Relaxed structures: amorphous Sb39Ga21Te40

A learned potential made each cell by melting and quenching, and DFT then relaxed it at 0 K.

A cell of the glass, with its volume free (21 Ga, 39 Sb and 40 Te atoms), relaxed in r2SCAN+rVV10:
100
Lattice="14.7642 0 0 0 14.7642 0 0 0 14.7642" pbc="T T T"
Sb 13.357 2.555 0.097
Te 2.542 5.341 0.297
Te 5.063 8.91 0.348
Te 11.728 7.26 0.357
Ga 5.261 0.666 0.629
Te 6.545 4.308 0.641
Sb 9.412 0.702 1.02
Te 5.904 12.825 0.98
Ga 8.611 12.884 1.028
Sb 10.677 4.845 1.456
Ga 10.39 9.268 1.573
Te 2.376 12.112 1.583
Sb 1.037 2.281 1.737
Ga 4.254 4.585 2.059
Sb 7.046 1.924 2.224
Te 13.155 13.376 2.174
Ga 8.264 5.607 2.339
Ga 3.653 9.874 2.365
Te 8.185 8.26 2.735
Sb 14.611 10.579 2.805
Te 1.615 8.149 3.049
Ga 0.308 0.19 3.188
Sb 11.566 1.437 3.216
Te 8.928 11.896 3.474
Te 3.832 2.44 3.611
Ga 6.297 12.407 3.62
Te 12.044 9.562 3.654
Te 4.784 6.307 3.962
Sb 2.325 13.498 4.149
Te 11.588 6.056 4.186
Sb 7.274 4.364 4.545
Te 4.996 10.376 4.538
Sb 10.206 3.61 4.792
Sb 9.806 14.339 4.832
Ga 9.666 7.798 4.947
Te 6.404 14.674 4.967
Te 13.926 1.788 5.065
Ga 3.566 4.382 5.354
Te 0.955 5.006 5.42
Te 0.727 11.525 5.446
Sb 12.321 12.771 5.396
Ga 1.269 7.647 5.642
Te 7.777 6.469 6.384
Te 13.698 8.353 6.681
Ga 12.68 0.197 6.77
Ga 10.001 9.364 6.806
Te 2.439 0.693 6.856
Ga 4.827 14.33 6.957
Sb 11.601 3.949 7.242
Te 3.256 8.122 7.218
Te 7.733 10.823 7.166
Te 10.318 1.363 7.425
Te 4.851 4.295 7.738
Sb 11.678 11.259 7.693
Sb 9.393 12.969 7.942
Te 4.357 11.909 7.971
Ga 9.553 5.491 8.106
Sb 0.7 4.46 8.191
Sb 1.701 13.253 8.532
Ga 2.858 5.947 8.602
Sb 13.6 6.581 8.869
Sb 6.286 8.328 9.001
Te 13.925 0.158 9.085
Te 6.176 0.624 9.056
Te 10.271 7.875 9.085
Sb 3.872 2.237 9.628
Te 8.27 4.072 9.856
Sb 1.724 10.029 9.995
Ga 5.031 13.2 10.197
Sb 12.444 2.438 10.458
Sb 8.243 9.751 10.538
Sb 12.687 12.491 10.605
Sb 9.881 1.174 10.781
Sb 9.881 13.049 10.827
Sb 4.209 8.875 10.912
Sb 6.696 6.116 10.993
Te 2.728 14.197 11.085
Te 3.073 6.324 11.243
Sb 0.152 7.896 11.217
Te 0.981 3.751 11.645
Sb 12.508 9.584 11.772
Sb 11.667 5.014 11.869
Sb 5.177 3.434 12.03
Te 6.488 11.912 11.983
Sb 14.159 1.214 12.471
Ga 10.792 7.571 12.547
Sb 1.992 11.337 12.636
Sb 8.13 7.918 12.796
Te 6.39 1.001 12.919
Ga 4.51 10.482 13.122
Te 12.159 13.914 13.146
Ga 9.081 1.616 13.313
Ga 2.943 3.253 13.534
Te 9.471 4.289 13.518
Sb 14.059 5.08 13.589
Te 1.278 9.017 14.176
Te 9.854 10.989 14.388
Sb 13.486 10.202 14.476
Sb 14.569 12.929 14.454
Sb 2.659 0.824 14.62

A cell of the glass, with its volume free (21 Ga, 39 Sb and 40 Te atoms), relaxed in r2SCAN+rVV10:
100
Lattice="14.9327 0 0 0 14.9327 0 0 0 14.9327" pbc="T T T"
Sb 8.853 0.183 0.091
Te 5.436 12.466 0.287
Sb 6.103 3.768 0.44
Ga 12.711 2.39 0.615
Sb 4.299 1.587 0.68
Ga 7.966 9.782 0.674
Sb 12.767 13.162 0.68
Te 0.366 2.522 0.945
Te 9.492 7.578 0.955
Te 1.949 13.955 1.017
Sb 8.975 2.88 1.104
Ga 6.347 14.873 1.098
Te 2.823 9.614 1.218
Sb 2.103 5.722 1.464
Sb 13.798 7.893 1.477
Ga 0.18 10.216 1.49
Ga 10.898 11.437 1.552
Ga 3.467 12.052 2.054
Sb 11.402 8.987 2.645
Sb 14.577 14.167 2.684
Te 11.398 1.703 2.807
Sb 5.895 7.053 2.84
Te 7.336 10.803 3.029
Sb 3.075 3.699 3.275
Sb 5.882 4.23 3.262
Sb 3.155 7.691 3.335
Sb 9.428 12.683 3.433
Te 6.851 0.439 3.637
Te 14.254 4.902 3.692
Te 14.805 11.586 3.716
Te 9.811 5.345 4.237
Ga 11.975 3.817 4.276
Te 3.301 12.517 4.57
Sb 11.323 10.959 4.917
Ga 5.197 14.119 5.147
Sb 6.86 7.359 5.532
Te 2.877 5.23 5.808
Te 0.736 8.628 5.831
Ga 0.239 5.99 5.866
Sb 1.253 2.365 6.176
Te 4.858 9.205 6.221
Sb 3.964 1.303 6.421
Sb 6.582 2.737 6.45
Sb 9.507 3.882 6.61
Sb 9.65 9.302 6.559
Te 14.729 14.918 6.639
Te 11.892 7.628 6.738
Te 12.289 3.375 6.909
Te 10.15 14.871 6.949
Te 13.106 11.878 7.062
Ga 2.973 7.672 7.155
Te 6.557 12.865 7.176
Sb 6.057 5.385 7.54
Ga 13.718 9.324 7.474
Te 2.414 11.42 8.12
Sb 8.764 5.835 8.534
Ga 1.284 13.897 8.506
Sb 14.82 5.54 8.579
Ga 8.228 14.455 8.637
Sb 11.925 0.953 8.852
Ga 4.556 12.819 8.863
Te 3.508 0.377 9.036
Te 6.856 1.816 9.135
Sb 1.061 2.969 9.113
Te 9.539 10.427 9.098
Ga 11.928 11.393 9.35
Sb 2.149 7.059 9.64
Te 5.92 8.291 9.93
Sb 3.44 4.488 9.973
Te 13.903 9.592 10.145
Ga 8.427 3.797 10.194
Te 12.457 5.907 10.171
Ga 1.191 11.062 10.485
Te 11.71 13.565 10.827
Sb 8.841 13.287 10.982
Te 0.543 13.555 10.979
Te 5.59 12.502 11.27
Sb 10.298 2.388 11.49
Te 13.97 2.557 11.602
Te 9.872 7.455 11.698
Ga 5.04 9.902 11.726
Ga 7.262 7.233 11.94
Te 6.611 4.665 11.973
Sb 8.066 0.792 12.354
Ga 13.566 5.029 12.415
Te 2.526 9.973 12.442
Sb 2.375 4.087 12.701
Te 4.19 1.046 12.842
Te 0.762 6.412 12.897
Sb 3.402 13.204 13.179
Sb 0.315 0.887 13.564
Sb 9.603 4.401 13.566
Sb 12.342 0.437 13.772
Ga 10.649 8.807 13.786
Sb 13.295 8.837 13.758
Te 6.152 8.748 13.924
Te 9.579 11.28 14.146
Sb 14.507 11.479 14.119
Sb 4.132 5.712 14.346
Te 12.167 4.909 14.713

A cell of the glass, with its volume free (21 Ga, 39 Sb and 40 Te atoms), relaxed in r2SCAN+rVV10:
100
Lattice="14.8143 0 0 0 14.8143 0 0 0 14.8143" pbc="T T T"
Sb 14.687 10.037 0.316
Sb 4.003 4.719 0.449
Te 9.607 8.993 0.464
Te 3.669 12.697 0.508
Te 7.995 13.041 0.482
Sb 0.706 13.97 0.664
Te 13.358 1.278 0.911
Te 14.675 5.511 0.917
Sb 7.099 10.299 1.013
Sb 5.601 6.824 1.522
Sb 12.35 12.742 1.521
Te 5.779 1.857 1.644
Ga 5.695 14.016 1.648
Ga 3.347 8.105 2.18
Ga 11.221 10.451 2.23
Ga 9.893 13.438 2.388
Te 10.57 4.706 2.465
Ga 10.102 7.286 2.52
Te 9.685 1.148 3.072
Te 12.544 8.333 3.092
Sb 3.228 4.452 3.249
Sb 1.309 6.588 3.241
Te 1.115 2.535 3.367
Sb 1.56 10.913 3.542
Sb 1.773 13.846 3.559
Te 4.239 10.092 3.723
Ga 7.196 1.503 3.818
Te 9.572 11.411 4.044
Ga 6.122 6.075 4.067
Te 6.185 13.808 4.301
Te 8.388 7.613 4.512
Ga 9.351 5.135 4.742
Sb 13.219 4.463 4.822
Sb 12.454 1.583 4.947
Sb 14.145 13.215 4.939
Te 7.12 3.788 5.302
Ga 3.719 13.944 5.448
Sb 12.532 8.838 5.903
Ga 1.289 2.306 5.954
Te 4.362 7.138 5.995
Sb 0.498 8.377 6.01
Te 3.765 1.605 6.411
Te 6.953 10.643 6.38
Sb 0.955 11.184 6.374
Sb 11.359 11.991 6.611
Te 11.12 5.205 6.666
Sb 10.407 2.239 6.806
Te 14.295 0.543 6.909
Te 0.313 4.497 6.987
Te 9.518 14.161 7.127
Sb 3.678 11.931 7.246
Ga 6.036 8.539 7.59
Sb 9.451 9.933 7.589
Te 4.071 5.022 7.795
Te 7.911 6.866 8.234
Te 6.348 0.081 8.597
Sb 1.031 7.441 8.623
Ga 3.795 0.686 8.91
Te 2.242 13.409 9.207
Te 12.584 12.566 9.309
Ga 6.094 5.408 9.406
Sb 6.068 12.025 9.4
Ga 10.854 14.549 9.448
Sb 11.527 2.352 9.452
Sb 12.389 9.426 9.492
Te 12.956 6.513 9.693
Sb 14.403 2.524 9.79
Te 4.836 9.183 9.869
Te 8.083 3.623 10.049
Sb 8.766 11.207 10.078
Te 0.376 9.769 10.18
Te 3.223 2.497 10.637
Ga 7.43 1.167 10.71
Sb 7.41 8.855 11.17
Sb 10.398 6.441 11.288
Te 14.505 0.237 11.51
Te 9.261 14.343 11.555
Sb 1.644 5.746 11.743
Ga 14.522 7.539 11.667
Te 5.299 6.124 11.85
Sb 10.998 9.225 12.045
Ga 2.311 0.608 12.23
Sb 14.185 4.112 12.238
Sb 6.004 12.827 12.221
Sb 3.148 12.857 12.317
Ga 6.899 4.204 12.419
Te 10.69 2.268 12.712
Te 5.961 1.695 12.839
Sb 14.706 12.107 13.067
Sb 5.784 10.119 13.228
Ga 12.5 0.422 13.364
Sb 11.625 4.996 13.496
Sb 11.888 12.618 13.506
Sb 12.968 8.063 13.774
Ga 2.025 6.245 14.306
Te 2.449 8.91 14.542
Ga 0.128 3.042 14.568
Te 8.297 4.652 14.567
Te 2.317 1.519 14.722
Sb 8.248 1.802 14.728

A cell of the glass, with its volume free (21 Ga, 39 Sb and 40 Te atoms), relaxed in r2SCAN+rVV10:
100
Lattice="14.9031 0 0 0 14.9031 0 0 0 14.9031" pbc="T T T"
Sb 8.298 2.618 0.123
Sb 12.646 8.326 0.058
Sb 3.494 13.524 0.1
Te 5.322 2.802 0.338
Sb 7.456 13.993 0.55
Te 1.193 2.207 0.729
Sb 8.552 10.021 0.933
Sb 11.387 12.677 0.912
Te 14.609 10.189 1.051
Te 6.51 6.743 1.227
Sb 9.659 4.985 1.261
Te 13.895 6.101 1.302
Ga 3.776 7.168 1.272
Sb 3.075 9.701 1.753
Sb 13.541 2.206 1.861
Sb 1.575 13.338 2.277
Ga 12.206 14.811 2.263
Ga 5.572 4.461 2.369
Te 10.781 8.807 2.423
Sb 8.966 12.494 2.43
Sb 12.628 10.976 2.925
Te 5.53 10.348 3.04
Te 3.268 5.389 3.211
Sb 2.149 1.084 3.398
Te 10.068 0.828 3.554
Te 5.771 0.735 3.732
Sb 7.005 7.981 3.725
Sb 1.512 8.509 3.908
Sb 13.047 6.63 4.229
Te 6.98 3.241 4.297
Te 13.589 13.985 4.441
Sb 11.121 4.367 4.458
Sb 14.455 1.865 4.621
Ga 2.293 12.205 4.599
Ga 4.97 6.699 4.923
Te 0.28 10.603 5.252
Ga 4.202 10.872 5.255
Te 0.249 5.143 5.404
Te 9.056 5.907 5.531
Ga 11.149 14.289 5.477
Te 10.467 11.628 5.603
Te 3.408 8.461 6.135
Te 2.203 14.375 6.094
Ga 4.864 14.846 6.087
Ga 5.478 4.703 6.184
Te 3.362 3.316 6.689
Te 5.845 12.378 6.676
Te 12.492 8.278 6.752
Te 8.299 1.057 6.931
Sb 11.868 3.005 6.952
Ga 8.325 11.664 7.126
Ga 10.106 7.387 7.507
Ga 13.929 4.491 7.672
Ga 12.042 10.827 7.654
Te 7.982 9.061 7.769
Sb 10.826 0.373 7.931
Te 13.947 12.555 7.9
Sb 4.488 1.311 8.286
Te 6.787 4.993 8.491
Te 0.648 2.562 8.631
Ga 6.873 2.315 8.736
Sb 2.977 12.054 8.772
Sb 0.587 10.607 9.172
Sb 13.532 6.575 9.321
Sb 10.388 3.622 9.35
Te 8.808 12.899 9.365
Te 2.516 6.635 9.809
Te 4.532 9.94 9.831
Sb 10.72 6.386 9.918
Te 11.578 9.886 10.045
Ga 9.033 10.308 9.956
Sb 13.88 0.691 10.105
Ga 4.829 5.297 10.28
Ga 1.375 4.292 10.518
Ga 12.407 2.782 10.919
Sb 2.791 14.11 10.974
Te 7.485 1.335 11.104
Te 3.644 3.125 11.351
Ga 14.673 11.073 11.701
Te 14.014 4.821 11.77
Sb 6.451 12.472 11.984
Te 7.955 9.334 12.086
Te 12.801 12.866 12.075
Ga 2.128 7.851 12.257
Sb 0.722 1.066 12.364
Sb 8.726 3.696 12.394
Te 6.289 6.051 12.351
Te 14.451 8.494 12.413
Sb 5.15 0.115 12.548
Sb 3.865 9.843 12.558
Sb 2.027 12.117 12.926
Te 10.941 1.874 13.041
Sb 8.987 13.397 13.064
Ga 4.468 4.57 13.433
Sb 10.037 10.71 13.492
Te 10.248 6.288 13.693
Sb 14.384 14.131 14.017
Te 2.382 5.972 14.219
Sb 5.789 11.745 14.73
Sb 12.115 4.136 14.875

A cell of the glass, with its volume free (21 Ga, 39 Sb and 40 Te atoms), relaxed in r2SCAN+rVV10:
100
Lattice="14.8709 0 0 0 14.8709 0 0 0 14.8709" pbc="T T T"
Sb 5.184 6.865 0.187
Te 4.946 10.614 0.528
Te 4.832 0.1 0.699
Te 0.002 10.769 0.819
Sb 10.586 3.544 0.983
Te 12.748 7.061 1.229
Sb 7.829 7.679 1.23
Sb 3.289 3.823 1.388
Ga 12.595 9.747 1.402
Sb 1.458 14.504 1.83
Te 14.023 3.226 2.024
Sb 1.398 7.005 2.192
Sb 8.418 10.464 2.162
Sb 6.962 13.716 2.16
Sb 8.464 1.579 2.362
Sb 6.611 3.788 2.703
Sb 8.931 5.543 2.802
Sb 4.161 6.344 2.831
Ga 1.25 9.621 2.804
Sb 10.229 13.321 2.84
Sb 3.593 10.961 3.039
Sb 12.117 0.716 3.11
Sb 1.703 2.201 3.149
Sb 14.054 13.487 3.24
Ga 13.189 5.506 3.516
Te 11.055 10.632 3.532
Ga 3.056 13.69 3.823
Sb 4.875 8.966 4.544
Te 4.516 1.027 4.556
Te 11.366 3.959 4.832
Te 0.633 5.965 4.778
Te 11.58 7.582 4.84
Sb 6.116 12.832 4.794
Sb 7.433 10.176 4.869
Te 14.632 10.173 5.061
Sb 8.697 1.642 5.243
Sb 7.859 6.336 5.33
Sb 8.704 13.661 5.521
Ga 14.784 14.08 5.726
Sb 11.817 1.255 6.03
Ga 7.133 3.816 5.983
Ga 13.926 7.798 5.97
Te 14.743 1.877 6.143
Te 2.343 13.081 6.39
Te 4.646 4.696 6.559
Sb 10.318 5.793 6.817
Sb 3.21 2.228 6.889
Ga 1.529 10.586 6.964
Te 12.667 13.241 7.077
Te 2.711 8.23 7.311
Te 5.353 11.465 8.047
Te 11.207 9.787 8.089
Te 6.918 7.755 8.306
Te 8.299 3.759 8.4
Te 13.843 6.745 8.404
Ga 14.781 2.146 8.844
Ga 6.174 5.283 8.786
Ga 4.735 9.033 8.822
Te 4.774 1.097 8.894
Te 8.833 13.344 8.968
Te 1.588 4.085 9.29
Te 0.375 10.823 9.314
Te 12.262 1.916 9.549
Ga 13.054 14.265 9.495
Te 0.847 14.647 9.697
Ga 12.159 8.216 9.925
Ga 10.48 11.42 9.88
Sb 1.109 8.141 9.968
Ga 6.892 11.872 10.073
Ga 3.673 2.945 10.411
Te 10.273 6.449 10.439
Sb 3.181 11.993 10.486
Te 5.054 5.085 11.094
Sb 7.476 1.747 11.292
Te 3.918 9.358 11.321
Te 12.269 12.616 11.386
Sb 7.973 7.614 11.519
Te 8.528 10.391 11.537
Sb 9.574 14.599 11.492
Sb 9.893 3.345 11.718
Te 5.497 13.441 11.728
Te 13.638 8.932 12.038
Ga 1.193 0.211 12.318
Te 3.137 1.95 12.795
Te 12.826 4.643 12.771
Te 1.879 12.57 13.074
Te 1.797 6.593 13.562
Ga 14.016 6.776 13.597
Te 13.936 0.594 13.736
Sb 8.34 13.115 13.726
Sb 10.672 1.503 13.794
Sb 9.664 7.399 13.9
Sb 8.771 4.724 13.964
Sb 7.764 1.057 14.087
Ga 14.425 3.128 14.148
Ga 1.781 4.003 14.104
Ga 4.344 12.832 14.091
Te 10.97 10.394 14.335
Sb 5.867 4.006 14.797
Sb 10.987 13.16 14.852

A cell of the glass, with its volume free (21 Ga, 39 Sb and 40 Te atoms), relaxed in r2SCAN+rVV10:
100
Lattice="14.901 0 0 0 14.901 0 0 0 14.901" pbc="T T T"
Sb 8.399 4.108 0.026
Te 3.16 11.847 0.074
Sb 6.421 0.034 0.487
Sb 5.343 2.705 0.729
Sb 12.349 5.567 0.72
Te 2.409 8.436 0.748
Sb 0.031 13.572 0.652
Ga 3.135 5.857 0.851
Te 6.818 8.555 0.96
Te 12.355 11.589 1.036
Ga 8.711 6.613 1.067
Te 1.11 4.385 1.716
Sb 13.419 0.865 1.893
Te 9.423 2.591 2.219
Sb 3.101 1.584 2.292
Te 13.447 7.721 2.275
Sb 10.938 9.105 2.462
Ga 3.213 12.366 2.579
Sb 11.391 13.768 2.613
Ga 10.897 4.756 2.801
Te 7.893 11.876 2.911
Sb 5.023 14.388 2.898
Sb 6.715 3.668 3.137
Te 4.637 5.987 3.083
Ga 6.426 9.745 3.27
Sb 0.973 13.542 3.407
Te 9.338 6.684 3.706
Te 3.814 10.109 3.747
Ga 2.415 4.895 3.931
Te 14.632 11.111 4.423
Te 12.762 4.006 4.582
Ga 13.652 6.519 4.65
Sb 5.981 1.413 4.907
Ga 12.415 12.737 4.907
Te 9.039 0.253 4.954
Te 1.219 6.77 5.391
Ga 8.544 12.542 5.352
Te 3.297 2.812 5.553
Te 6.809 8.65 5.618
Te 13.567 0.042 6.005
Ga 4.956 10.425 6.084
Te 11.967 7.633 6.421
Te 10.663 11.442 6.385
Sb 5.529 4.359 6.527
Sb 11.112 1.328 6.641
Te 6.062 12.79 6.653
Te 9.061 4.292 6.809
Ga 11.642 4.99 6.792
Ga 1.003 11.111 6.842
Sb 4.017 6.786 7.12
Te 1.845 13.623 7.112
Sb 0.687 4.001 7.249
Te 3.089 9.879 7.845
Sb 8.77 7.288 8.086
Sb 7.896 0.426 8.468
Ga 13.574 7.995 8.664
Te 14.005 10.724 8.661
Te 13.118 4.187 8.814
Sb 10.624 14.367 8.782
Sb 14.416 14.092 8.865
Sb 2.568 5.147 9.103
Sb 0.995 1.728 9.168
Sb 6.109 6.865 9.159
Te 3.813 1.081 9.407
Sb 8.494 3.14 9.423
Sb 5.714 4.014 9.446
Sb 5.541 11.966 9.407
Ga 3.265 13.321 9.403
Te 8.473 9.893 9.453
Sb 10.079 6.003 10.402
Sb 0.34 6.507 10.352
Sb 11.485 1.598 10.545
Te 7.078 13.929 10.814
Te 11.953 8.038 11.046
Ga 0.512 10.59 10.977
Te 2.244 8.534 11.151
Ga 6.871 8.611 11.177
Te 1.418 13.072 11.243
Ga 10.371 10.182 11.294
Te 11.834 12.364 11.3
Sb 14.877 2.818 11.61
Sb 4.63 1.936 12.049
Sb 13.431 0.441 12.322
Sb 9.218 1.581 12.274
Te 8.137 6.603 12.339
Te 5.182 10.113 12.443
Sb 2.31 3.048 13.221
Te 14.094 10.139 13.163
Te 14.806 5.815 13.251
Sb 10.857 3.699 13.414
Te 4.535 5.785 13.51
Ga 0.904 8.207 13.489
Te 9.048 10.554 13.527
Sb 4.361 14.127 13.486
Ga 10.907 12.342 13.751
Ga 4.691 8.267 14.254
Ga 12.123 1.492 14.509
Te 9.962 14.737 14.473
Sb 2.124 0.563 14.717
Sb 10.707 7.88 14.719
